Relaxed structures from a DFT study of a 4-layer stack of MoS2 in AbA BcB CaC BcB stacking; sites lettered from the bottom, anions in capitals

They can include metastable forms, forms that only their symmetry keeps from distorting, and reference structures, such as a clean host or a free molecule. Many lattices were held, and may come from another functional.

A free-standing sheet (4 Mo and 8 S atoms), relaxed in r2SCAN+rVV10:
12
Lattice="2.7463 -1.5856 0 2.7463 1.5856 0 0 0 37" pbc="T T F"
S 0 0 7.617
Mo 1.831 0 9.175
S 0 0 10.734
S 1.831 0 13.836
Mo 3.662 0 15.394
S 1.831 0 16.953
S 3.662 0 20.047
Mo 0 0 21.606
S 3.662 0 23.164
S 1.831 0 26.266
Mo 3.662 0 27.825
S 1.831 0 29.383

A free-standing sheet (4 Mo and 8 S atoms), relaxed in rev-vdW-DF2:
12
Lattice="2.7394 -1.5816 0 2.7394 1.5816 0 0 0 37" pbc="T T F"
S 0 0 7.686
Mo 1.826 0 9.257
S 0 0 10.829
S 1.826 0 13.848
Mo 3.653 0 15.419
S 1.826 0 16.992
S 3.653 0 20.009
Mo 0 0 21.58
S 3.653 0 23.152
S 1.826 0 26.171
Mo 3.653 0 27.743
S 1.826 0 29.314

A free-standing sheet (4 Mo and 8 S atoms), relaxed in optB86b-vdW:
12
Lattice="2.7376 -1.5805 0 2.7376 1.5805 0 0 0 37" pbc="T T F"
S 0 0 7.658
Mo 1.825 0 9.229
S 0 0 10.802
S 1.825 0 13.838
Mo 3.65 0 15.409
S 1.825 0 16.983
S 3.65 0 20.017
Mo 0 0 21.59
S 3.65 0 23.162
S 1.825 0 26.198
Mo 3.65 0 27.771
S 1.825 0 29.343

A free-standing sheet (4 Mo and 8 S atoms), relaxed in LDA:
12
Lattice="2.7023 -1.5602 0 2.7023 1.5602 0 0 0 37" pbc="T T F"
S 0 0 7.93
Mo 1.802 0 9.486
S 0 0 11.046
S 1.802 0 13.936
Mo 3.603 0 15.493
S 1.802 0 17.053
S 3.603 0 19.948
Mo 0 0 21.506
S 3.603 0 23.064
S 1.802 0 25.955
Mo 3.603 0 27.514
S 1.802 0 29.07
